Relaxed point defects in Br2SeS3P2Zn8 (P-4)

Each is one defect in a periodic cell, named by the atoms that it adds and removes. Nearby atoms may have rearranged, and its site needn't be the most stable one. Unless it was free, the lattice is the bulk crystal's, which may come from another functional.

One Br vacancy (Br7P8S12Se4Zn32, charge +1), relaxed in r2SCAN:
63
Lattice="11.1398 0 0 0 11.1398 0 0 0 11.1769" pbc="T T T"
Zn 7.101 1.469 1.617
Zn 4.032 4.097 1.628
Zn 9.603 4.106 1.621
Zn 1.533 7.045 1.622
Zn 7.102 7.039 1.617
Zn 4.052 9.677 1.613
Zn 1.671 1.649 1.81
Zn 9.465 9.494 1.812
P 8.372 0.026 2.846
S 5.572 2.773 2.825
P 2.798 5.588 2.836
P 8.346 5.567 2.836
S 5.579 8.365 2.823
P 2.771 11.114 2.841
S 11.138 2.816 2.861
S 0.002 8.327 2.861
Zn 4.284 1.221 4.044
Zn 6.835 4.349 4.041
Zn 6.847 9.929 4.038
Zn 9.874 1.24 4.066
Zn 1.288 4.391 4.058
Zn 4.302 6.809 4.052
Zn 9.844 6.763 4.073
Zn 1.263 9.906 4.061
S 0.003 -0.001 5.579
S 5.573 0.005 5.563
Br 2.791 2.778 5.574
Br 8.366 2.779 5.579
S 0 5.566 5.596
S 5.57 5.568 5.58
Br 2.791 8.347 5.583
Br 8.359 8.349 5.577
Zn 1.227 1.268 7.098
Zn 6.755 1.292 7.102
Zn 4.34 4.307 7.121
Zn 9.918 4.295 7.124
Zn 1.208 6.849 7.122
Zn 6.785 6.834 7.122
Zn 4.383 9.853 7.097
Zn 9.908 9.875 7.097
P 0.022 2.773 8.317
P 5.558 2.796 8.333
S 2.775 5.574 8.332
S 8.365 5.571 8.333
P 5.581 8.351 8.333
P 11.117 8.371 8.318
S 2.81 11.137 8.294
S 8.329 11.134 8.293
Zn 9.491 1.673 9.35
Zn 1.651 9.456 9.352
Zn 4.093 1.533 9.547
Zn 7.042 4.037 9.549
Zn 4.1 7.104 9.547
Zn 9.677 7.098 9.55
Zn 1.465 4.045 9.551
Zn 7.041 9.609 9.557
Se 2.771 2.774 11.169
Se 8.374 2.767 11.171
Br 0.009 5.561 11.169
Br 5.574 5.554 11.171
Se 2.778 8.369 11.173
Se 8.38 8.364 11.17
Br 5.578 11.136 11.165

One Br vacancy (Br7P8S12Se4Zn32, charge -1), relaxed in r2SCAN:
63
Lattice="11.1398 0 0 0 11.1398 0 0 0 11.1769" pbc="T T T"
Br 0.005 0.004 0.002
Br 5.548 5.549 0.008
Br 11.119 5.571 0.006
Se 2.721 8.299 0.037
Zn 7.152 1.471 1.584
Zn 7.115 7.028 1.634
Zn 4.007 9.631 1.621
Zn 9.622 9.641 1.641
Zn 1.525 1.535 1.667
Zn 9.643 4.036 1.69
Zn 3.984 4.077 1.691
Zn 1.529 6.916 1.759
P 2.776 0.004 2.829
S 5.6 2.766 2.828
P 8.361 5.547 2.849
S 5.568 8.333 2.84
P 8.356 11.124 2.829
S 0.055 2.802 2.929
S 0.013 8.343 2.882
P 2.724 5.415 3.034
Zn 4.403 1.118 3.945
Zn 9.897 1.198 4.003
Zn 4.3 6.739 4.016
Zn 6.855 4.341 4.088
Zn 9.912 6.717 4.07
Zn 6.884 9.882 4.067
Zn 1.274 9.951 4.094
Zn 1.744 3.929 4.688
S 0.09 0.14 5.584
Br 8.355 2.776 5.594
S 0.051 5.527 5.601
S 5.506 5.497 5.597
Br 8.363 8.337 5.599
Br 2.796 8.355 5.575
S 5.579 11.121 5.58
Zn 1.488 1.995 6.593
Zn 4.036 4.083 6.904
Zn 6.76 1.316 7.111
Zn 1.184 6.845 7.126
Zn 6.689 6.828 7.115
Zn 10.024 10.001 7.11
Zn 9.95 4.368 7.19
Zn 4.287 9.922 7.168
S 2.714 0.111 8.21
P 5.464 2.811 8.249
S 8.338 0.014 8.292
P 0.039 2.786 8.28
S 2.765 5.556 8.3
S 8.309 5.601 8.318
P 0.008 8.406 8.314
P 5.523 8.374 8.331
Zn 4.028 1.531 9.483
Zn 9.684 1.541 9.478
Zn 6.973 4.039 9.486
Zn 4.048 7.106 9.539
Zn 9.643 7.157 9.499
Zn 7.038 9.609 9.521
Zn 1.507 9.68 9.496
Zn 1.443 4.053 9.55
Se 8.365 2.806 11.121
Se 2.788 2.793 11.173
Se 8.349 8.358 11.171
Br 5.56 11.129 11.151

One S vacancy (Br8P8S11Se4Zn32, charge +2), loosely relaxed in r2SCAN:
63
Lattice="11.1398 0 0 0 11.1398 0 0 0 11.1769" pbc="T T T"
Br 5.567 0.007 0
Br 5.589 5.553 0.009
Se 8.344 8.341 -0.001
Se 2.804 8.359 0.003
Zn 1.913 1.079 1.206
Zn 9.249 4.489 1.219
Zn 7.075 1.5 1.627
Zn 4.071 4.08 1.631
Zn 1.53 7.098 1.628
Zn 9.603 9.609 1.63
Zn 7.094 7.071 1.654
Zn 4.044 9.645 1.651
S 5.571 2.783 2.848
P 2.817 5.602 2.781
S 0.004 8.357 2.848
P 8.327 11.114 2.78
P 8.341 5.599 2.909
S 5.568 8.355 2.851
P 2.803 11.117 2.909
Zn 6.817 4.345 4.05
Zn 6.833 9.896 4.045
Zn 4.311 1.243 4.06
Zn 4.304 6.819 4.058
Zn 9.884 6.82 4.06
Zn 1.259 9.899 4.058
Zn 9.486 0.84 4.464
Zn 1.651 4.731 4.457
Br 2.757 2.782 5.582
Br 8.389 2.787 5.581
S 5.569 5.57 5.575
S 11.115 5.611 5.649
Br 2.777 8.349 5.58
Br 8.377 8.341 5.581
S 0.019 11.083 5.65
S 5.571 11.133 5.566
Zn 6.762 1.26 7.115
Zn 4.362 4.309 7.119
Zn 6.763 6.86 7.117
Zn 4.357 9.858 7.112
Zn 1.217 1.264 7.172
Zn 9.901 4.308 7.181
Zn 1.231 6.891 7.181
Zn 9.896 9.813 7.19
S 8.342 0.004 8.314
P 0 2.789 8.318
P 5.568 2.786 8.287
S 2.791 5.566 8.318
S 8.328 5.575 8.321
P 5.563 8.361 8.337
S 2.792 11.131 8.314
P 0.005 8.356 8.389
Zn 4.102 1.541 9.485
Zn 9.661 1.535 9.48
Zn 1.473 4.038 9.491
Zn 7.011 4.037 9.507
Zn 4.097 7.1 9.545
Zn 9.623 7.114 9.524
Zn 1.505 9.604 9.547
Zn 7.04 9.609 9.547
Se 8.337 2.745 11.126
Se 2.819 2.828 11.128
Br 0.009 5.561 11.162
Br 11.137 11.136 11.174

One S vacancy (Br8P8S11Se4Zn32, charge -2), relaxed in r2SCAN:
63
Lattice="11.1398 0 0 0 11.1398 0 0 0 11.1769" pbc="T T T"
Se 8.354 2.797 0.031
Br 11.134 5.579 0.002
Br 0 11.136 0.001
Zn 4.033 4.093 1.646
Zn 1.526 7.041 1.629
Zn 7.129 7.029 1.637
Zn 4.065 9.656 1.621
Zn 1.587 1.503 1.662
Zn 7.14 1.488 1.699
Zn 9.65 4.047 1.695
Zn 9.545 9.648 1.664
P 2.774 5.565 2.848
S 5.57 8.315 2.84
S 11.138 8.334 2.787
P 2.855 11.133 2.824
P 8.356 0.008 2.917
S 0.011 2.729 2.873
S 5.584 2.811 2.866
P 8.377 5.556 2.854
Zn 0.988 10.296 3.911
Zn 1.27 4.307 4.041
Zn 10.287 0.62 4.119
Zn 4.293 1.241 4.075
Zn 6.892 4.339 4.098
Zn 4.247 6.804 4.078
Zn 9.868 6.824 4.052
Zn 6.834 9.894 4.056
S 5.574 -0.001 5.602
Br 2.765 2.754 5.586
Br 8.384 2.757 5.59
S 0.004 5.566 5.575
S 5.562 5.568 5.585
Br 2.77 8.382 5.566
Br 8.374 8.362 5.583
Zn 6.82 1.296 7.124
Zn 4.322 4.255 7.089
Zn 9.889 4.297 7.107
Zn 1.22 6.87 7.098
Zn 6.783 6.895 7.088
Zn 4.294 9.878 7.123
Zn 0.719 0.958 7.2
Zn 10.323 10.288 7.193
S 2.746 0.015 8.321
P 5.574 2.794 8.326
P 0.012 2.85 8.335
S 2.797 5.579 8.3
S 8.314 5.579 8.306
P 5.564 8.387 8.316
P 11.113 8.366 8.28
S 8.345 0.015 8.355
Zn 4.073 1.528 9.491
Zn 9.642 1.596 9.514
Zn 4.085 7.13 9.502
Zn 9.637 7.133 9.484
Zn 1.47 9.58 9.522
Zn 7.032 9.647 9.533
Zn 7.039 4.04 9.56
Zn 1.471 4.086 9.552
Br 5.595 0.012 11.17
Se 2.808 2.803 11.153
Br 5.57 5.571 11.167
Se 2.799 8.344 11.169
Se 8.336 8.348 11.154

One S vacancy (Br8P8S11Se4Zn32, charge -1, atomic moments summing to 0.6 μB), loosely relaxed in r2SCAN:
63
Lattice="11.1398 0 0 0 11.1398 0 0 0 11.1769" pbc="T T T"
Br 5.591 0.01 0.026
Br 11.136 0.002 0.001
Se 8.351 2.788 0.038
Se 2.795 8.356 0.014
Zn 1.557 1.516 1.635
Zn 4.036 4.091 1.626
Zn 1.528 7.04 1.645
Zn 7.114 7.036 1.622
Zn 9.561 9.646 1.636
Zn 7.167 1.48 1.737
Zn 9.634 4.049 1.699
Zn 4.03 9.659 1.681
P 2.778 5.554 2.849
P 8.366 5.567 2.847
S 11.133 8.355 2.829
P 2.78 0.019 2.859
S 0.004 2.717 2.908
S 5.567 2.786 2.864
S 5.584 8.338 2.855
P 8.425 11.137 2.942
Zn 0.991 10.219 3.985
Zn 4.263 1.246 4.096
Zn 1.276 4.314 4.06
Zn 6.87 4.342 4.073
Zn 4.263 6.799 4.066
Zn 9.846 6.818 4.068
Zn 6.88 9.891 4.079
Zn 10.264 0.758 4.203
Br 2.766 8.396 5.544
S 5.581 0.001 5.589
Br 2.744 2.747 5.618
Br 8.388 2.745 5.561
S 0.001 5.574 5.584
S 5.568 5.571 5.586
Br 8.399 8.368 5.617
Zn 0.826 0.974 7.112
Zn 6.819 1.305 7.11
Zn 4.333 4.276 7.109
Zn 9.884 4.274 7.092
Zn 1.231 6.893 7.086
Zn 6.783 6.879 7.11
Zn 4.312 9.869 7.105
Zn 10.262 10.241 7.079
S 2.736 0.001 8.288
S 8.375 0.01 8.303
P 5.573 2.788 8.329
P 11.126 2.779 8.297
S 2.783 5.586 8.3
S 8.343 5.575 8.309
P 0.001 8.422 8.261
P 5.557 8.38 8.321
Zn 4.064 1.525 9.492
Zn 9.622 1.579 9.532
Zn 1.473 4.034 9.49
Zn 4.079 7.126 9.522
Zn 9.654 7.163 9.461
Zn 7.042 9.642 9.513
Zn 7.043 4.039 9.556
Zn 1.476 9.604 9.556
Se 2.791 2.798 11.143
Br 11.133 5.564 11.144
Se 8.343 8.354 11.144
Br 5.573 5.566 11.162

One Se vacancy (Br8P8S12Se3Zn32, charge +2), relaxed in r2SCAN:
63
Lattice="11.1398 0 0 0 11.1398 0 0 0 11.1769" pbc="T T T"
Br 0.041 0.034 0.013
Br 5.539 5.525 0.011
Se 2.788 8.354 0.003
Zn 7.163 1.468 1.62
Zn 9.554 4.111 1.62
Zn 1.535 7.067 1.617
Zn 4.032 9.647 1.617
Zn 7.115 7.087 1.652
Zn 9.594 9.624 1.658
Zn 1.216 1.232 1.944
Zn 4.349 4.343 1.944
P 2.844 0.013 2.848
P 2.728 5.564 2.849
P 8.364 5.603 2.847
S 0.024 8.352 2.841
S 5.546 8.354 2.837
P 8.346 11.111 2.849
S 5.639 2.752 2.878
S 11.072 2.818 2.886
Zn 1.303 9.908 4.047
Zn 4.304 1.243 4.11
Zn 9.797 1.203 4.102
Zn 1.265 4.335 4.106
Zn 6.915 4.361 4.092
Zn 4.272 6.801 4.052
Zn 9.871 6.809 4.067
Zn 6.833 9.899 4.059
S 5.584 -0.001 5.6
Br 2.793 2.776 5.58
Br 8.359 2.781 5.607
S 5.573 5.573 5.565
S 11.132 5.565 5.605
Br 2.787 8.348 5.562
Br 8.362 8.347 5.582
S 0.007 11.127 5.569
Zn 1.243 1.265 7.065
Zn 6.788 1.3 7.129
Zn 4.321 4.309 7.061
Zn 9.905 4.272 7.125
Zn 6.799 6.836 7.108
Zn 1.199 6.917 7.074
Zn 4.371 9.798 7.074
Zn 9.902 9.874 7.113
S 8.357 0.024 8.321
P 0.015 2.729 8.32
P 5.553 2.85 8.324
S 8.347 5.543 8.322
S 2.808 5.636 8.278
P 5.6 8.346 8.326
P 11.116 8.372 8.331
S 2.763 11.07 8.28
Zn 4.343 1.218 9.23
Zn 1.222 4.36 9.235
Zn 9.615 7.121 9.502
Zn 4.097 7.161 9.547
Zn 7.084 9.6 9.517
Zn 9.646 1.538 9.551
Zn 7.055 4.039 9.564
Zn 1.462 9.569 9.565
Br 5.542 0.026 11.154
Se 8.362 2.786 11.166
Br 0.044 5.534 11.16
Se 8.359 8.355 11.171

One Se vacancy (Br8P8S12Se3Zn32, charge -2), relaxed in r2SCAN:
63
Lattice="11.1398 0 0 0 11.1398 0 0 0 11.1769" pbc="T T T"
Br 5.552 0.02 0.008
Se 8.364 2.779 0.014
Br 0.059 5.529 0.001
Zn 7.049 1.491 1.64
Zn 9.675 4.095 1.622
Zn 1.525 7.048 1.621
Zn 7.091 6.995 1.6
Zn 4.053 9.68 1.607
Zn 9.612 9.72 1.588
Zn 2.015 1.91 1.673
Zn 3.495 3.736 1.671
P 2.775 0.009 2.791
P 8.356 0.031 2.829
S 5.529 2.788 2.849
P 8.367 5.547 2.823
P 2.797 5.61 2.848
S 5.594 8.353 2.825
S 11.11 8.361 2.821
S 0.025 2.785 2.869
Zn 4.297 1.185 4.043
Zn 9.867 1.255 4.037
Zn 6.828 4.327 3.998
Zn 1.26 4.397 4.042
Zn 9.856 6.779 4.043
Zn 6.85 9.941 4.022
Zn 1.258 9.954 3.985
Zn 4.297 6.817 4.053
Br 2.79 2.772 5.582
Br 8.372 2.787 5.591
S 5.598 5.582 5.566
S 11.132 5.585 5.614
Br 8.36 8.346 5.578
Br 2.776 8.367 5.574
S 5.585 11.117 5.594
S 11.127 11.123 5.567
Zn 1.168 1.263 7.137
Zn 6.779 1.265 7.142
Zn 4.388 4.305 7.123
Zn 6.773 6.852 7.142
Zn 4.319 9.871 7.138
Zn 9.934 9.852 7.134
Zn 9.936 4.303 7.176
Zn 1.253 6.826 7.166
S 2.777 0.009 8.29
P 5.595 2.779 8.338
S 2.796 5.533 8.313
S 8.358 5.591 8.347
P 0.024 8.353 8.342
P 5.548 8.359 8.341
S 8.346 11.105 8.33
P 11.128 2.787 8.377
Zn 3.718 2.01 9.475
Zn 1.891 3.48 9.549
Zn 4.083 7.058 9.53
Zn 1.478 9.654 9.543
Zn 9.662 1.503 9.557
Zn 7.04 4.043 9.565
Zn 9.711 7.094 9.573
Zn 6.995 9.62 9.581
Br 0.024 0.016 11.158
Br 5.536 5.524 11.165
Se 8.356 8.348 11.173
Se 2.792 8.356 11.158

One Se vacancy (Br8P8S12Se3Zn32, charge -1, atomic moments summing to 0.6 μB), relaxed in r2SCAN:
63
Lattice="11.1398 0 0 0 11.1398 0 0 0 11.1769" pbc="T T T"
Br 0.049 0.033 0.009
Se 8.361 2.782 0.001
Br 5.518 5.526 0.012
Zn 7.061 1.475 1.613
Zn 1.941 1.874 1.59
Zn 3.615 3.739 1.588
Zn 9.655 4.101 1.613
Zn 1.512 7.026 1.601
Zn 7.096 7.024 1.613
Zn 4.061 9.699 1.597
Zn 9.612 9.701 1.614
P 2.782 0.046 2.773
P 8.346 0.023 2.832
S 0.051 2.796 2.825
S 5.515 2.773 2.811
P 2.779 5.54 2.789
P 8.369 5.557 2.823
S 5.574 8.357 2.828
S 11.13 8.352 2.825
Zn 9.876 1.251 4.006
Zn 6.833 4.322 3.983
Zn 4.295 6.758 3.993
Zn 6.84 9.936 4.04
Zn 1.261 9.965 3.98
Zn 4.305 1.178 4.052
Zn 1.26 4.393 4.058
Zn 9.86 6.781 4.055
S 5.587 5.564 5.548
Br 2.783 8.35 5.547
S 11.132 0.004 5.558
Br 2.8 2.771 5.579
Br 8.368 2.785 5.616
S 0.008 5.587 5.623
Br 8.357 8.345 5.581
S 5.574 11.125 5.615
Zn 1.183 1.266 7.122
Zn 4.386 4.312 7.116
Zn 6.766 6.842 7.125
Zn 9.931 9.863 7.121
Zn 6.749 1.261 7.195
Zn 9.964 4.304 7.192
Zn 1.253 6.834 7.184
Zn 4.323 9.877 7.17
S 2.77 0.035 8.339
S 8.346 5.57 8.335
P 5.554 8.349 8.342
P 0.013 8.364 8.344
S 8.361 11.125 8.336
P 0.048 2.787 8.401
P 5.537 2.793 8.382
S 2.797 5.513 8.354
Zn 3.709 1.944 9.534
Zn 9.676 7.1 9.549
Zn 9.685 1.512 9.566
Zn 1.856 3.612 9.64
Zn 7.016 4.059 9.583
Zn 4.09 7.071 9.552
Zn 1.468 9.642 9.565
Zn 7.02 9.613 9.564
Br 5.548 0.031 11.157
Br 0.052 5.512 11.15
Se 2.791 8.357 11.172
Se 8.362 8.354 11.175

One P vacancy (Br8P7S12Se4Zn32, charge +3), relaxed in r2SCAN:
63
Lattice="11.1398 0 0 0 11.1398 0 0 0 11.1769" pbc="T T T"
Se 2.788 2.727 0.004
Se 8.36 2.844 0.006
Se 2.792 8.352 0.007
Se 8.352 8.362 0.008
Zn 7.094 7.049 1.632
Zn 4.041 9.667 1.634
Zn 1.533 1.48 1.693
Zn 7.094 1.489 1.656
Zn 4.043 4.079 1.663
Zn 9.605 4.097 1.694
Zn 1.582 7.076 1.676
Zn 9.562 9.638 1.678
S 11.138 2.782 2.827
S 11.138 8.348 2.809
S 5.569 8.356 2.83
P 8.34 0.008 2.855
S 5.569 2.779 2.856
P 2.8 5.567 2.856
P 8.349 5.582 2.85
P 2.785 11.134 2.85
Zn 4.314 1.195 4.03
Zn 9.867 1.238 3.995
Zn 1.266 4.335 3.985
Zn 6.813 4.374 4.015
Zn 9.862 6.83 4.01
Zn 1.262 9.887 3.993
Zn 6.835 9.901 4.045
Zn 4.299 6.819 4.055
Br 2.716 2.774 5.637
Br 8.444 2.779 5.641
S 0.044 5.58 5.554
S 5.576 5.573 5.577
Br 8.373 8.337 5.577
Br 2.768 8.355 5.579
S 5.576 11.139 5.579
S 11.101 11.117 5.552
Zn 1.712 0.79 6.65
Zn 9.427 4.776 6.662
Zn 6.756 1.263 7.121
Zn 4.393 4.301 7.11
Zn 1.198 6.901 7.106
Zn 6.755 6.882 7.096
Zn 4.383 9.834 7.089
Zn 9.919 9.81 7.102
P 5.569 2.781 8.307
S 2.805 5.609 8.26
P 5.567 8.358 8.32
P 11.136 8.362 8.332
S 8.334 11.083 8.273
S 8.31 5.606 8.388
S 2.825 11.099 8.377
Zn 4.149 1.533 9.545
Zn 4.107 7.155 9.549
Zn 9.654 7.169 9.549
Zn 6.975 4.035 9.554
Zn 1.474 9.548 9.557
Zn 7.006 9.565 9.569
Zn 9.198 1.002 10.026
Zn 1.939 4.571 10.03
Br 0.005 0.011 11.135
Br 11.129 5.545 11.141
Br 5.582 0.007 11.169
Br 5.558 5.552 11.167

One P vacancy (Br8P7S12Se4Zn32, charge -3), relaxed in r2SCAN:
63
Lattice="11.1398 0 0 0 11.1398 0 0 0 11.1769" pbc="T T T"
Br 5.574 0.006 0.004
Br 5.57 5.54 0.016
Se 2.798 8.302 0.032
Se 8.363 8.392 0.026
Br 11.116 5.66 0.07
Br 0.04 11.044 0.06
Zn 1.528 1.484 1.569
Zn 7.187 1.529 1.594
Zn 3.931 4.042 1.58
Zn 9.609 4.072 1.555
Zn 7.123 7.039 1.629
Zn 4.021 9.67 1.628
Zn 1.477 7.029 1.669
Zn 9.65 9.686 1.664
P 2.763 0.013 2.819
S 0.002 2.779 2.843
S 5.563 2.782 2.777
P 8.381 5.547 2.809
P 2.772 5.557 2.847
S 5.571 8.349 2.835
P 8.366 0.019 2.855
S 11.132 8.352 2.924
Zn 4.252 1.26 4.023
Zn 6.885 4.307 4.014
Zn 4.287 6.771 4.044
Zn 6.842 9.94 4.039
Zn 9.863 1.224 4.112
Zn 1.269 4.362 4.102
Zn 9.899 6.685 4.109
Zn 1.221 10.019 4.094
Br 2.873 2.806 5.53
S 5.634 5.583 5.538
Br 8.356 8.334 5.547
Br 2.786 8.36 5.547
S 5.514 11.125 5.548
Br 8.295 2.762 5.552
S 0.048 0.115 5.658
S 11.095 5.451 5.656
Zn 6.75 1.273 7.061
Zn 4.391 4.301 7.054
Zn 1.158 6.769 7.123
Zn 6.784 6.868 7.129
Zn 4.326 9.866 7.142
Zn 9.968 9.94 7.122
Zn 0.928 1.492 7.872
Zn 10.22 4.152 8.097
S 2.897 5.64 8.218
S 8.253 11.07 8.229
P 5.566 2.786 8.322
P 5.564 8.366 8.333
P 11.134 8.355 8.318
S 8.278 5.631 8.394
S 2.818 11.072 8.396
Zn 9.756 1.802 8.804
Zn 1.409 3.765 8.753
Zn 4 1.603 9.52
Zn 4.102 7.105 9.54
Zn 7.109 3.968 9.554
Zn 9.658 7.115 9.561
Zn 1.483 9.566 9.573
Zn 7.037 9.604 9.551
Se 8.494 2.677 11.081
Se 2.633 2.869 11.076

One P vacancy (Br8P7S12Se4Zn32, charge +1), loosely relaxed in r2SCAN:
63
Lattice="11.1398 0 0 0 11.1398 0 0 0 11.1769" pbc="T T T"
Se 2.799 8.313 0.02
Se 8.381 8.352 0.004
Br 5.608 11.124 0.013
Zn 9.644 4.095 1.544
Zn 7.187 1.484 1.562
Zn 4.009 4.105 1.571
Zn 7.112 7.051 1.632
Zn 1.558 1.463 1.663
Zn 1.594 7.123 1.748
Zn 4.032 9.657 1.655
Zn 9.601 9.675 1.651
S 0.001 2.767 2.826
S 5.594 2.793 2.767
P 8.396 5.554 2.793
P 2.805 0.006 2.883
P 8.373 0.027 2.87
P 2.784 5.542 2.858
S 5.581 8.346 2.852
S 0.029 8.428 2.904
Zn 1.311 4.259 4.041
Zn 6.826 4.383 3.968
Zn 9.882 6.819 3.987
Zn 9.92 1.199 4.078
Zn 4.316 1.254 4.053
Zn 4.291 6.786 4.055
Zn 6.834 9.943 4.05
Zn 1.304 10.025 4.192
S 5.574 0.022 5.603
Br 8.405 2.809 5.633
S 5.575 5.546 5.574
S 0.04 5.569 5.559
Br 2.789 8.333 5.609
Br 8.366 8.34 5.582
S 0.036 0.154 5.745
Br 2.681 2.748 5.672
Zn 9.434 4.771 6.686
Zn 4.32 4.227 7.062
Zn 6.682 6.908 7.115
Zn 4.287 9.917 7.127
Zn 9.951 9.859 7.114
Zn 6.783 1.234 7.192
Zn 1.236 6.813 7.174
Zn 0.973 1.466 7.609
S 8.45 0.041 8.34
P 5.555 2.769 8.329
S 2.699 5.393 8.317
P 0.014 8.341 8.324
S 2.728 0.029 8.376
S 8.277 5.63 8.369
P 5.493 8.392 8.361
Zn 10.003 1.555 9.402
Zn 1.329 3.663 9.352
Zn 4.03 7.021 9.527
Zn 7.061 9.608 9.548
Zn 4.116 1.497 9.569
Zn 7.04 3.97 9.556
Zn 9.725 7.1 9.586
Zn 1.494 9.558 9.564
Se 8.526 2.727 11.029
Br 0.02 5.4 10.985
Se 2.736 2.741 11.137
Br 5.583 5.534 11.148
Br 0.032 11.119 11.16

One P vacancy (Br8P7S12Se4Zn32, charge -1), relaxed in r2SCAN:
63
Lattice="11.1398 0 0 0 11.1398 0 0 0 11.1769" pbc="T T T"
Se 2.82 8.304 0.021
Se 8.33 8.399 0.025
Br 11.103 5.699 0.109
Br 0.046 11.009 0.112
Zn 7.199 1.497 1.489
Zn 3.954 4.084 1.498
Zn 1.518 1.516 1.591
Zn 9.616 4.046 1.579
Zn 7.112 7.033 1.632
Zn 4.031 9.674 1.628
Zn 1.535 7.053 1.697
Zn 9.602 9.662 1.7
S 5.573 2.78 2.702
P 2.781 0.044 2.809
P 8.348 0.048 2.839
P 2.795 5.533 2.838
P 8.362 5.519 2.806
S 5.57 8.349 2.838
S 11.137 2.781 2.876
S -0.001 8.349 2.915
Zn 4.273 1.285 4.022
Zn 6.863 4.284 4.019
Zn 4.31 6.752 4.034
Zn 6.822 9.963 4.012
Zn 9.812 1.254 4.129
Zn 1.326 4.318 4.113
Zn 9.878 6.693 4.069
Zn 1.256 10.004 4.059
Br 8.354 8.314 5.538
Br 2.805 8.372 5.541
S 5.533 0.013 5.553
S 11.123 0.023 5.629
Br 2.789 2.778 5.622
S 0.028 5.531 5.636
S 5.614 5.551 5.555
Br 8.383 2.794 5.652
Zn 6.761 1.299 7.081
Zn 4.356 4.286 7.077
Zn 6.803 6.833 7.114
Zn 1.262 6.885 7.103
Zn 9.86 9.836 7.099
Zn 4.325 9.877 7.114
Zn 0.709 0.997 7.724
Zn 10.42 4.547 7.729
P 5.562 2.796 8.332
S 2.834 5.591 8.277
P 5.568 8.356 8.299
P 11.136 8.363 8.325
S 8.277 11.11 8.268
S 8.371 5.584 8.354
S 2.762 11.117 8.355
Zn 10.02 1.412 9.215
Zn 1.096 4.171 9.265
Zn 3.986 1.619 9.493
Zn 7.125 3.97 9.518
Zn 4.106 7.095 9.512
Zn 7.009 9.619 9.539
Zn 9.639 7.158 9.572
Zn 1.489 9.555 9.588
Se 8.615 2.681 10.971
Se 2.535 2.885 10.992
Br 5.548 0.041 11.146
Br 5.604 5.524 11.146

One P vacancy (Br8P7S12Se4Zn32, charge +2, atomic moments summing to 0.5 μB), relaxed in r2SCAN:
63
Lattice="11.1398 0 0 0 11.1398 0 0 0 11.1769" pbc="T T T"
Se 2.786 2.724 0.011
Se 8.361 2.853 0
Br 5.555 5.559 0.002
Se 2.803 8.345 0.001
Se 8.342 8.368 0.012
Zn 7.097 1.483 1.628
Zn 1.576 7.045 1.632
Zn 7.092 7.043 1.63
Zn 4.037 9.669 1.63
Zn 1.535 1.474 1.691
Zn 4.047 4.061 1.67
Zn 9.601 4.099 1.694
Zn 9.573 9.644 1.668
P 8.336 0.006 2.841
S 11.139 2.784 2.837
P 2.801 5.564 2.842
S 0.011 8.342 2.792
S 5.567 8.356 2.833
S 5.581 2.77 2.867
P 8.348 5.584 2.86
P 2.785 11.132 2.859
Zn 9.856 1.23 3.999
Zn 1.276 4.345 4.001
Zn 6.827 4.366 4.038
Zn 9.873 6.832 4.005
Zn 1.257 9.886 4.003
Zn 6.837 9.908 4.049
Zn 4.304 1.199 4.056
Zn 4.293 6.811 4.052
S 11.075 11.104 5.545
Br 2.745 2.831 5.627
Br 8.421 2.76 5.643
S 0.045 5.597 5.553
S 5.579 5.578 5.576
Br 8.369 8.339 5.571
Br 2.77 8.35 5.58
S 5.575 11.133 5.586
Zn 1.825 0.693 6.52
Zn 9.336 4.858 6.568
Zn 6.751 1.267 7.12
Zn 4.393 4.31 7.115
Zn 1.204 6.903 7.105
Zn 6.769 6.874 7.093
Zn 4.367 9.847 7.107
Zn 9.913 9.812 7.102
P 5.565 2.784 8.319
S 2.801 5.616 8.255
P 5.57 8.355 8.311
P 11.135 8.363 8.337
S 8.325 11.089 8.266
S 8.313 5.607 8.398
S 2.817 11.103 8.397
Zn 4.111 7.144 9.537
Zn 4.141 1.527 9.552
Zn 6.976 4.044 9.558
Zn 9.651 7.17 9.555
Zn 1.481 9.553 9.559
Zn 7.009 9.57 9.556
Zn 9.126 0.912 10.113
Zn 2.013 4.662 10.118
Br 11.095 5.55 11.146
Br 0.03 0.007 11.161
Br 5.582 0 11.169

One P vacancy (Br8P7S12Se4Zn32, charge -2, atomic moments summing to 0.5 μB), relaxed in r2SCAN:
63
Lattice="11.1398 0 0 0 11.1398 0 0 0 11.1769" pbc="T T T"
Br 5.596 5.514 0.002
Se 2.831 8.299 0.029
Se 8.32 8.425 0.02
Br 11.091 5.72 0.146
Br 0.041 11.026 0.09
Zn 7.22 1.522 1.521
Zn 3.928 4.069 1.531
Zn 1.491 1.48 1.556
Zn 9.565 4.042 1.6
Zn 7.12 7.041 1.632
Zn 4.035 9.678 1.63
Zn 1.537 7.047 1.698
Zn 9.655 9.661 1.677
S 5.555 2.772 2.713
P 2.77 0.036 2.803
P 8.36 0.018 2.822
P 8.353 5.538 2.833
S 5.567 8.343 2.84
S 11.134 2.776 2.853
P 2.778 5.531 2.868
S 0.005 8.319 2.933
Zn 4.253 1.278 4.022
Zn 6.843 4.281 4.005
Zn 6.827 9.959 4.005
Zn 9.822 1.242 4.091
Zn 1.282 4.32 4.126
Zn 9.882 6.668 4.129
Zn 4.304 6.752 4.053
Zn 1.268 9.965 4.059
Br 8.293 2.762 5.541
Br 8.344 8.319 5.541
S 5.518 11.138 5.534
S 11.131 0.006 5.582
Br 2.799 2.777 5.632
S 5.621 5.556 5.563
Br 2.8 8.34 5.565
S 11.113 5.436 5.698
Zn 6.761 1.268 7.06
Zn 4.382 4.281 7.084
Zn 6.814 6.842 7.121
Zn 4.342 9.863 7.11
Zn 9.89 9.878 7.114
Zn 1.177 6.771 7.176
Zn 0.763 0.952 7.724
Zn 10.3 4.288 7.877
S 8.314 0.015 8.243
P 5.59 2.784 8.324
S 2.893 5.611 8.29
P 0.002 8.371 8.333
P 5.597 8.374 8.308
S 8.358 5.618 8.371
S 2.814 11.081 8.385
Zn 9.96 1.919 8.755
Zn 1.137 4.247 9.286
Zn 4.018 1.614 9.503
Zn 7.179 3.947 9.501
Zn 4.168 7.103 9.549
Zn 7.046 9.677 9.5
Zn 9.623 7.175 9.562
Zn 1.474 9.57 9.625
Se 8.601 2.682 11.011
Se 2.562 2.881 11.006
Br 5.556 0.043 11.162
